Relaxed structures: Zn0.375Cd0.625Se/Cd0.0625Mg0.9375S on Zn0.625Cd0.375Se(001)

Each layer is strained to the substrate's lattice, and an alloy is one quasirandom cell.

Bulk Cd0.0625Mg0.9375S, strained in its (001) plane (Cd0.0625Mg0.9375S), relaxed in r2SCAN+rVV10:
{"group": "Pm", "cell": {"a": 8.235, "b": 8.235, "c": 10.816, "beta": 90.0}, "sites": [["Cd", "1b", 0, 0.5, 0.0632], ["Mg", "1a", 0, 0, 0.561], ["Mg", "1a", 0.5, 0, 0.0606], ["Mg", "1a", 0.5, 0, 0.5645], ["Mg", "1a", 0.9999, 0, 0.0602], ["Mg", "1b", 0, 0.5, 0.5606], ["Mg", "1b", 0.5, 0.5, 0.5644], ["Mg", "1b", 0.5001, 0.5, 0.0649], ["Mg", "2c", 0.2499, 0.2498, 0.8101], ["Mg", "2c", 0.2507, 0.2496, 0.3148], ["Mg", "2c", 0.7494, 0.2496, 0.3148], ["Mg", "2c", 0.7501, 0.2498, 0.8101], ["S", "1a", 0.2497, 0, 0.9358], ["S", "1a", 0.2514, 0, 0.4395], ["S", "1a", 0.7486, 0, 0.4395], ["S", "1a", 0.7501, 0, 0.9357], ["S", "1b", 0.251, 0.5, 0.4381], ["S", "1b", 0.2573, 0.5, 0.9331], ["S", "1b", 0.7427, 0.5, 0.933], ["S", "1b", 0.749, 0.5, 0.4382], ["S", "2c", 0, 0.2504, 0.686], ["S", "2c", 0.5, 0.2497, 0.687], ["S", "2c", 0.5, 0.249, 0.1883], ["S", "2c", 0, 0.2421, 0.1928]]}

A superlattice of the two layers (17 Cd, 22 Mg, 24 S, 24 Se and 9 Zn atoms), relaxed in r2SCAN:
96
Lattice="8.235 0 0 0 8.235 0 0 0 34.5334" pbc="T T T"
Cd 4.117 0.041 0.803
Zn 0 0.06 0.752
Cd 0 4.093 0.779
Cd 4.118 4.081 0.819
Se 1.931 0.122 2.272
Se 6.304 0.122 2.272
Se 2.047 4.011 2.424
Se 6.188 4.011 2.424
Zn 2.018 2.019 3.84
Zn 6.217 2.019 3.84
Cd 2.01 6.233 3.817
Cd 6.226 6.233 3.817
Se 4.117 1.933 5.167
Se 0 2.051 5.298
Se 4.118 6.28 5.363
Se 0 6.171 5.492
Zn 4.118 0.039 6.745
Zn 0 0.038 6.753
Zn 0 4.067 6.761
Cd 4.118 4.052 6.76
Se 2.058 0.02 8.105
Se 6.177 0.02 8.105
Se 1.939 4.114 8.244
Se 6.296 4.114 8.244
Cd 2.002 2.015 9.812
Cd 6.234 2.015 9.813
Cd 2.004 6.236 9.815
Cd 6.232 6.237 9.815
Se 4.118 2.047 11.342
Se 4.118 6.186 11.386
Se 0 1.934 11.511
Se 0 6.314 11.554
Cd 4.118 0.024 13.011
Cd 0 4.103 12.997
Cd 4.118 4.09 12.972
Zn 0 0.036 13.05
Se 1.963 0.101 14.534
Se 6.272 0.101 14.534
Se 2.072 4.013 14.611
Se 6.164 4.013 14.611
Zn 2.055 2.038 16.056
Zn 6.18 2.038 16.056
Cd 2.059 6.196 16.064
Cd 6.176 6.196 16.064
Se 4.118 2.027 17.443
Se 0 2.109 17.433
Se 0 6.114 17.676
Se 4.118 6.181 17.689
Cd 0 0.066 19.099
Mg 4.117 0.05 19.089
Mg 0 4.044 19.118
Mg 4.117 4.045 19.056
S 2.072 4.071 20.439
S 6.163 4.071 20.439
S 2.125 0.026 20.508
S 6.11 0.026 20.508
Mg 2.068 2.064 21.847
Mg 6.167 2.064 21.847
Mg 2.067 6.154 21.77
Mg 6.168 6.154 21.77
S 0 6.168 23.109
S 4.117 6.164 23.125
S 0 2.056 23.163
S 4.117 2.06 23.182
Mg 0 4.126 24.482
Mg 4.117 4.127 24.481
Mg 0 8.217 24.481
Mg 4.117 8.216 24.479
S 2.065 4.12 25.808
S 6.17 4.12 25.808
S 2.062 8.229 25.827
S 6.173 8.229 25.827
Mg 2.076 2.067 27.153
Mg 6.159 2.067 27.153
Mg 2.076 6.165 27.156
Mg 6.159 6.165 27.156
S 0 6.107 28.444
S 0 2.128 28.455
S 4.117 2.075 28.53
S 4.117 6.162 28.52
Cd 0 8.229 29.841
Mg 4.117 8.229 29.845
Mg 0 4.126 29.869
Mg 4.117 4.126 29.907
S 2.035 4.139 31.241
S 6.2 4.139 31.241
S 2.117 8.221 31.244
S 6.118 8.221 31.244
Mg 2.044 2.054 32.543
Mg 6.19 2.054 32.543
Mg 2.042 6.191 32.61
Mg 6.193 6.191 32.61
S 4.117 2.073 33.812
S 0 1.958 33.893
S 4.117 6.168 33.908
S 0 6.301 33.992
